Relaxed structures: Fm-3m Ca(100) on Fm-3m Pt(100)

1 cell of Ca(100) on 2 of Pt(100), with [01-1] along [001]; the film is strained by +0.2% and +0.2% in the plane and −0.3% along its normal. The learned potential PET-MAD placed the film on the substrate, for up to three pairs of terminations. DFT then relaxed up to 6 Å on each side of the interface, with the rest of the substrate held and the rest of the film rigid, and the same atoms of each slab alone.

The interface (Ca5Pt12), relaxed in r2SCAN+rVV10:
17
Lattice="2.7828 2.7828 0 -2.7828 2.7828 0 0 0 38.4" pbc="T T F"
Pt -1.391 1.393 7.68
Pt 1.392 1.393 7.68
Pt 0 2.783 9.592
Pt 2.782 2.782 9.592
Pt 1.39 1.391 11.554
Pt 1.39 4.174 11.554
Pt -0.001 0.001 13.488
Pt -0.001 2.784 13.488
Pt -1.391 1.393 15.444
Pt 1.391 1.393 15.415
Pt 0.001 0.002 17.397
Pt 0.001 2.785 17.396
Ca 1.39 1.396 19.496
Ca -1.392 1.401 22.584
Ca 1.39 1.402 25.356
Ca -1.391 1.4 28.107
Ca 1.396 1.398 30.782

The strained slab of Fm-3m Ca(100) alone (Ca5), relaxed in r2SCAN+rVV10:
5
Lattice="2.7828 2.7828 0 -2.7828 2.7828 0 0 0 24" pbc="T T F"
Ca 1.395 1.412 6.581
Ca -1.393 1.411 9.252
Ca 1.389 1.414 11.993
Ca -1.393 1.412 14.744
Ca 1.395 1.41 17.419
